Relaxed structures: Pmmn Cu3Ge(100) on P-31m PbSb2O6(11-20)

2 cells of Cu3Ge(100) on 1 of PbSb2O6(11-20), with [010] along [0001]; the film is strained by +2.5% and +1.8% in the plane and −1.7% along its normal. The learned potential PET-MAD placed the film on the substrate, for up to three pairs of terminations. DFT then relaxed up to 6 Å on each side of the interface, with the rest of the substrate held and the rest of the film rigid, and the same atoms of each slab alone.

The interface (36 Cu, 12 Ge, 42 O, 7 Pb and 14 Sb atoms), relaxed in r2SCAN+rVV10:
111
Lattice="5.35 0 0 0 9.2028 0 0 0 43.2" pbc="T T F"
O 1.785 1.717 6.6
O 1.784 7.479 6.601
O 1.298 4.598 7.15
Pb 0.466 9.198 7.431
Sb 2.427 3.071 7.717
Sb 2.428 6.126 7.717
O 3.711 4.598 7.928
O 3.759 1.905 8.695
O 3.759 7.292 8.695
O 1.495 2.875 9.442
O 1.492 6.325 9.441
O 1.617 9.201 9.599
Sb 2.703 1.546 10.333
Pb 5.281 4.601 10.308
Sb 2.702 7.654 10.331
O 3.78 9.201 10.969
O 3.801 2.847 11.374
O 3.798 6.353 11.374
O 1.569 1.746 11.99
O 1.569 7.457 11.99
O 1.569 4.601 12.357
Pb 0 0 12.998
Sb 2.675 3.068 12.998
Sb 2.675 6.135 12.998
O 3.781 4.601 13.639
O 3.781 1.746 14.006
O 3.781 7.457 14.006
O 1.569 2.856 14.647
O 1.569 6.347 14.647
O 1.569 0 15.014
Sb 2.675 1.534 15.655
Pb 0 4.601 15.655
Sb 2.675 7.669 15.655
O 3.781 0 16.295
O 3.781 2.856 16.663
O 3.781 6.347 16.663
O 1.569 1.746 17.303
O 1.569 7.457 17.303
O 1.569 4.601 17.67
Pb 0 0 18.311
Sb 2.675 3.068 18.311
Sb 2.675 6.135 18.311
O 3.781 4.601 18.952
O 3.777 1.761 19.346
O 3.779 7.436 19.352
O 1.559 2.889 19.944
O 1.571 6.307 19.973
O 1.579 9.191 20.29
Sb 2.632 1.554 20.958
Sb 2.651 7.641 20.98
Pb 5.33 4.6 21.072
O 3.74 0.006 21.601
O 3.721 2.766 22.112
O 3.783 6.441 22.114
O 1.399 1.783 22.472
O 1.515 7.508 22.572
O 1.604 4.68 22.967
Pb 0.032 0.003 23.291
Sb 2.522 3.075 23.698
Sb 2.683 6.202 23.785
O 3.861 4.539 24.285
O 4.479 7.457 24.914
O 4.067 1.388 25.159
Cu 2.324 2.016 26.098
Cu 3.686 8.828 26.247
Cu 3.925 4.438 26.273
Cu 2.322 6.647 26.343
Ge 5.288 6.56 26.287
Ge 5.283 1.99 26.38
Cu 1.147 4.256 26.417
Cu 1.14 8.946 26.488
Ge 2.559 0.483 28.341
Cu 3.88 2.824 28.252
Ge 2.536 5.051 28.323
Cu 3.839 7.394 28.303
Cu 5.1 0.527 28.407
Cu 1.266 2.785 28.447
Cu 5.139 5.087 28.425
Cu 1.108 7.43 28.408
Cu 2.579 2.001 30.427
Ge 5.2 2.099 30.423
Cu 1.161 4.323 30.42
Cu 3.791 4.289 30.395
Cu 2.522 6.611 30.393
Ge 5.178 6.699 30.42
Cu 1.202 8.936 30.388
Cu 3.838 8.88 30.421
Ge 2.508 0.455 32.428
Ge 2.508 5.057 32.428
Cu 5.179 0.518 32.465
Cu 1.167 2.811 32.458
Cu 3.863 2.811 32.46
Cu 5.179 5.12 32.465
Cu 1.167 7.413 32.458
Cu 3.863 7.412 32.46
Cu 2.511 1.973 34.455
Ge 5.184 2.093 34.511
Cu 1.209 4.339 34.472
Cu 3.804 4.338 34.474
Cu 2.511 6.575 34.455
Ge 5.184 6.694 34.511
Cu 1.209 8.941 34.472
Cu 3.804 8.939 34.474
Cu 5.183 0.492 36.473
Cu 1.206 2.8 36.476
Cu 3.816 2.798 36.48
Cu 5.183 5.093 36.473
Cu 1.206 7.401 36.476
Cu 3.816 7.399 36.48
Ge 2.51 0.468 36.636
Ge 2.51 5.07 36.636

The strained slab of Pmmn Cu3Ge(100) alone (36 Cu and 12 Ge atoms), relaxed in r2SCAN+rVV10:
48
Lattice="5.35 0 0 0 9.2028 0 0 0 24" pbc="T T F"
Ge 5.225 2.093 6.737
Ge 5.225 6.695 6.737
Cu 2.552 2.086 6.902
Cu 1.196 4.357 6.901
Cu 3.905 4.36 6.901
Cu 2.548 6.687 6.902
Cu 1.195 8.961 6.901
Cu 3.904 8.959 6.901
Ge 2.549 0.498 8.879
Cu 5.224 0.565 8.928
Cu 1.164 2.827 8.928
Cu 3.936 2.828 8.928
Ge 2.55 5.099 8.879
Cu 5.227 5.166 8.928
Cu 1.163 7.43 8.928
Cu 3.935 7.427 8.928
Cu 2.551 2.053 10.958
Ge 5.226 2.111 11.001
Cu 1.225 4.352 10.957
Cu 3.874 4.352 10.957
Cu 2.55 6.655 10.958
Ge 5.225 6.713 11
Cu 1.224 8.954 10.958
Cu 3.873 8.952 10.957
Ge 2.548 0.486 12.991
Cu 5.218 0.549 13.027
Cu 1.206 2.842 13.02
Cu 3.902 2.841 13.022
Ge 2.548 5.088 12.991
Cu 5.218 5.15 13.027
Cu 1.206 7.443 13.02
Cu 3.902 7.443 13.022
Cu 2.551 2.004 15.017
Cu 1.248 4.37 15.034
Cu 3.843 4.368 15.036
Cu 2.551 6.606 15.017
Cu 1.248 8.971 15.034
Cu 3.843 8.97 15.036
Ge 5.224 2.123 15.073
Ge 5.224 6.725 15.073
Cu 5.223 0.523 17.035
Cu 1.246 2.83 17.038
Cu 3.855 2.828 17.042
Cu 5.223 5.124 17.035
Cu 1.246 7.432 17.038
Cu 3.855 7.43 17.042
Ge 2.549 0.499 17.198
Ge 2.549 5.1 17.198
